Relaxed structures: P63/mmc MoSe2(0001) on R-3m Ba3Nb2O8(01-12)

10 cells of MoSe2(0001) on 2 of Ba3Nb2O8(01-12), with [1-100] along [2-1-10]; the film is strained by +4.8% and −4.3% in the plane and +0.4% along its normal. The learned potential PET-MAD placed the film on the substrate, for up to three pairs of terminations. DFT then relaxed up to 6 Å on each side of the interface, with the rest of the substrate held and the rest of the film rigid, and the same atoms of each slab alone.

The interface (24 Ba, 40 Mo, 16 Nb, 64 O and 80 Se atoms), relaxed in r2SCAN+rVV10:
224
Lattice="6.0061 0 0 0 15.8323 0 0 0 57.6" pbc="T T F"
O 5.458 5.894 6.617
O 5.458 13.81 6.617
Ba 3.135 4.947 7.193
Ba 3.135 12.863 7.193
O 5.462 0.849 7.584
O 5.462 8.766 7.584
Nb 5.957 7.051 7.95
Nb 5.957 14.967 7.95
O 1.791 6.821 8.418
O 1.791 14.737 8.418
O 1.66 3.398 8.782
O 1.66 11.314 8.782
O 4.47 3.591 8.914
O 4.47 11.507 8.914
Ba 3.26 1.135 9.06
Ba 3.26 9.051 9.06
O 4.791 6.67 9.362
O 4.791 14.587 9.362
Nb 0.084 3.256 9.766
Nb 0.084 11.173 9.766
O 5.942 1.651 10.664
O 5.942 9.567 10.664
Ba 3.021 5.156 10.809
Ba 3.021 13.072 10.809
O 0.237 4.549 11.081
O 0.237 12.465 11.081
O 2.933 7.822 11.418
O 2.933 15.739 11.418
Ba 6.002 7.215 11.773
Ba 6.002 15.131 11.773
O 3.044 2.883 11.974
O 3.044 10.799 11.974
Nb 3.003 1.216 12.739
Nb 3.003 9.132 12.739
O 1.495 5.683 13.451
O 4.511 5.683 13.451
O 1.495 13.599 13.451
O 4.511 13.599 13.451
Ba 0 3.359 13.623
Ba 0 11.275 13.623
O 1.495 1.036 13.795
O 4.511 1.036 13.795
O 1.495 8.952 13.795
O 4.511 8.952 13.795
Nb 3.003 5.503 14.507
Nb 3.003 13.419 14.507
O 3.003 3.849 15.313
O 3.003 11.765 15.313
Ba 0 7.45 15.487
Ba 0 15.366 15.487
O 3.003 6.827 15.799
O 3.003 14.743 15.799
O 0 2.17 16.123
O 0 10.086 16.123
Ba 3.003 1.547 16.435
Ba 3.003 9.463 16.435
O 0 5.148 16.609
O 0 13.064 16.609
Nb 0 3.494 17.415
Nb 0 11.41 17.415
O 1.508 0.045 18.127
O 4.498 0.045 18.127
O 1.508 7.961 18.127
O 4.498 7.961 18.127
Ba 3.003 5.638 18.299
Ba 3.003 13.554 18.299
O 1.508 3.314 18.471
O 4.498 3.314 18.471
O 1.508 11.23 18.471
O 4.498 11.23 18.471
Nb 0 7.781 19.183
Nb 0 15.697 19.183
O 5.962 6.117 19.946
O 0.047 14.028 19.936
Ba 3.025 1.782 20.151
Ba 2.976 9.702 20.16
O 0.089 1.177 20.5
O 5.928 9.098 20.498
O 3.046 4.472 20.797
O 2.961 12.374 20.802
Ba 0.002 3.845 21.119
Ba 5.999 11.764 21.11
O 2.777 7.365 21.323
O 3.238 15.267 21.312
Nb 3.022 5.728 22.15
Nb 2.984 13.638 22.148
O 4.235 2.359 22.577
O 1.742 10.293 22.63
Ba 0.25 7.851 22.863
Ba 5.744 15.774 22.871
O 1.353 13.528 23.049
O 1.462 5.345 23.071
O 4.652 5.609 23.05
O 4.539 13.257 23.078
O 1.227 2.125 23.478
O 4.759 10.023 23.478
Nb 3.058 1.964 23.973
Nb 2.938 9.856 23.999
O 3.575 0.279 24.427
O 2.427 8.163 24.424
Ba 5.922 4.056 24.725
Ba 0.104 11.938 24.699
O 3.506 3.164 25.283
O 2.508 11.029 25.343
Se 4.466 1.352 27.787
Se 1.466 2.922 27.809
Se 4.464 4.516 27.824
Se 1.457 6.096 27.785
Se 4.465 7.677 27.774
Se 1.453 9.262 27.774
Se 4.476 10.848 27.791
Se 1.47 12.449 27.82
Se 4.476 14.019 27.784
Se 1.457 15.599 27.795
Mo 3.435 6.105 29.444
Mo 0.428 7.683 29.439
Mo 3.433 9.263 29.424
Mo 0.442 10.843 29.448
Mo 3.449 12.433 29.439
Mo 3.441 15.599 29.439
Mo 0.425 1.345 29.457
Mo 3.441 2.926 29.451
Mo 0.436 4.517 29.46
Mo 0.431 14.021 29.463
Se 4.463 1.343 31.106
Se 1.465 2.929 31.107
Se 4.463 4.52 31.105
Se 1.463 6.106 31.099
Se 4.462 7.689 31.09
Se 1.469 9.26 31.091
Se 4.467 10.84 31.088
Se 1.473 12.428 31.101
Se 4.462 14.014 31.101
Se 1.471 15.6 31.105
Se 0.378 1.343 34.282
Se 3.381 2.927 34.282
Se 0.378 4.51 34.282
Se 3.381 6.093 34.282
Se 0.378 7.676 34.282
Se 3.381 9.26 34.282
Se 0.378 10.843 34.282
Se 3.381 12.426 34.282
Se 0.378 14.009 34.282
Se 3.381 15.592 34.282
Mo 4.412 1.344 35.942
Mo 1.409 2.927 35.942
Mo 4.412 4.51 35.942
Mo 1.409 6.093 35.942
Mo 4.412 7.676 35.942
Mo 1.409 9.26 35.942
Mo 4.412 10.843 35.942
Mo 1.409 12.426 35.942
Mo 4.412 14.009 35.942
Mo 1.409 15.593 35.942
Se 0.377 1.344 37.601
Se 3.38 2.927 37.601
Se 0.377 4.51 37.601
Se 3.38 6.093 37.601
Se 0.377 7.677 37.601
Se 3.38 9.26 37.601
Se 0.377 10.843 37.601
Se 3.38 12.426 37.601
Se 0.377 14.01 37.601
Se 3.38 15.593 37.601
Se 4.404 1.357 40.867
Se 1.4 2.94 40.867
Se 4.404 4.523 40.867
Se 1.4 6.106 40.867
Se 4.404 7.69 40.867
Se 1.4 9.273 40.867
Se 4.404 10.856 40.867
Se 1.4 12.439 40.867
Se 4.404 14.023 40.867
Se 1.4 15.606 40.867
Mo 0.369 1.356 42.525
Mo 3.372 2.939 42.525
Mo 0.369 4.522 42.525
Mo 3.372 6.106 42.525
Mo 0.369 7.689 42.525
Mo 3.372 9.272 42.525
Mo 0.369 10.855 42.525
Mo 3.372 12.439 42.525
Mo 0.369 14.022 42.525
Mo 3.372 15.605 42.525
Se 4.404 1.355 44.184
Se 1.401 2.939 44.184
Se 4.404 4.522 44.184
Se 1.401 6.105 44.184
Se 4.404 7.688 44.184
Se 1.401 9.272 44.184
Se 4.404 10.855 44.184
Se 1.401 12.438 44.184
Se 4.404 14.021 44.184
Se 1.401 15.604 44.184
Se 0.356 1.358 47.502
Se 3.359 2.941 47.502
Se 0.356 4.525 47.502
Se 3.359 6.108 47.502
Se 0.356 7.691 47.502
Se 3.359 9.274 47.502
Se 0.356 10.858 47.502
Se 3.359 12.441 47.502
Se 0.356 14.024 47.502
Se 3.359 15.607 47.502
Mo 4.392 1.359 49.151
Mo 1.389 2.942 49.151
Mo 4.392 4.526 49.151
Mo 1.389 6.109 49.151
Mo 4.392 7.692 49.151
Mo 1.389 9.275 49.151
Mo 4.392 10.858 49.151
Mo 1.389 12.442 49.151
Mo 4.392 14.025 49.151
Mo 1.389 15.608 49.151
Se 0.359 1.36 50.804
Se 3.362 2.943 50.804
Se 0.359 4.526 50.804
Se 3.362 6.11 50.804
Se 0.359 7.693 50.804
Se 3.362 9.276 50.804
Se 0.359 10.859 50.804
Se 3.362 12.443 50.804
Se 0.359 14.026 50.804
Se 3.362 15.609 50.804

The strained slab of P63/mmc MoSe2(0001) alone (40 Mo and 80 Se atoms), relaxed in r2SCAN+rVV10:
120
Lattice="6.0061 0 0 0 15.8323 0 0 0 38.4" pbc="T T F"
Se 4.46 1.304 7.654
Se 1.457 2.887 7.654
Se 4.461 4.47 7.654
Se 1.458 6.053 7.655
Se 4.462 7.637 7.655
Se 1.459 9.221 7.655
Se 4.461 10.805 7.655
Se 1.458 12.389 7.654
Se 4.46 13.972 7.654
Se 1.457 15.554 7.654
Mo 0.427 1.305 9.306
Mo 3.431 2.887 9.307
Mo 0.429 4.47 9.307
Mo 3.433 6.054 9.307
Mo 0.43 7.637 9.307
Mo 3.433 9.221 9.307
Mo 0.43 10.805 9.307
Mo 3.432 12.388 9.307
Mo 0.428 13.971 9.306
Mo 3.431 15.554 9.306
Se 4.46 1.304 10.96
Se 1.457 2.887 10.96
Se 4.461 4.47 10.96
Se 1.458 6.053 10.959
Se 4.462 7.637 10.959
Se 1.459 9.221 10.959
Se 4.462 10.805 10.959
Se 1.458 12.389 10.959
Se 4.46 13.972 10.96
Se 1.457 15.554 10.96
Se 0.392 1.302 14.256
Se 3.395 2.885 14.256
Se 0.392 4.469 14.256
Se 3.395 6.052 14.256
Se 0.392 7.635 14.256
Se 3.395 9.218 14.256
Se 0.392 10.802 14.256
Se 3.395 12.385 14.256
Se 0.392 13.968 14.256
Se 3.395 15.551 14.256
Mo 4.426 1.302 15.916
Mo 1.423 2.886 15.916
Mo 4.426 4.469 15.916
Mo 1.423 6.052 15.916
Mo 4.426 7.635 15.916
Mo 1.423 9.219 15.916
Mo 4.426 10.802 15.916
Mo 1.423 12.385 15.916
Mo 4.426 13.968 15.916
Mo 1.423 15.552 15.916
Se 0.391 1.303 17.575
Se 3.394 2.886 17.575
Se 0.391 4.469 17.575
Se 3.394 6.052 17.575
Se 0.391 7.635 17.575
Se 3.394 9.219 17.575
Se 0.391 10.802 17.575
Se 3.394 12.385 17.575
Se 0.391 13.968 17.575
Se 3.394 15.552 17.575
Se 4.418 1.316 20.84
Se 1.415 2.899 20.84
Se 4.418 4.482 20.84
Se 1.415 6.065 20.84
Se 4.418 7.649 20.84
Se 1.415 9.232 20.84
Se 4.418 10.815 20.84
Se 1.415 12.398 20.84
Se 4.418 13.981 20.84
Se 1.415 15.565 20.84
Mo 0.384 1.315 22.499
Mo 3.387 2.898 22.499
Mo 0.384 4.481 22.499
Mo 3.387 6.064 22.499
Mo 0.384 7.648 22.499
Mo 3.387 9.231 22.499
Mo 0.384 10.814 22.499
Mo 3.387 12.397 22.499
Mo 0.384 13.981 22.499
Mo 3.387 15.564 22.499
Se 4.418 1.314 24.158
Se 1.415 2.897 24.158
Se 4.418 4.481 24.158
Se 1.415 6.064 24.158
Se 4.418 7.647 24.158
Se 1.415 9.23 24.158
Se 4.418 10.814 24.158
Se 1.415 12.397 24.158
Se 4.418 13.98 24.158
Se 1.415 15.563 24.158
Se 0.37 1.317 27.476
Se 3.373 2.9 27.476
Se 0.37 4.484 27.476
Se 3.373 6.067 27.476
Se 0.37 7.65 27.476
Se 3.373 9.233 27.476
Se 0.37 10.816 27.476
Se 3.373 12.4 27.476
Se 0.37 13.983 27.476
Se 3.373 15.566 27.476
Mo 4.407 1.318 29.125
Mo 1.404 2.901 29.125
Mo 4.407 4.484 29.125
Mo 1.404 6.068 29.125
Mo 4.407 7.651 29.125
Mo 1.404 9.234 29.125
Mo 4.407 10.817 29.125
Mo 1.404 12.4 29.125
Mo 4.407 13.984 29.125
Mo 1.404 15.567 29.125
Se 0.374 1.319 30.778
Se 3.377 2.902 30.778
Se 0.374 4.485 30.778
Se 3.377 6.068 30.778
Se 0.374 7.652 30.778
Se 3.377 9.235 30.778
Se 0.374 10.818 30.778
Se 3.377 12.401 30.778
Se 0.374 13.984 30.778
Se 3.377 15.568 30.778
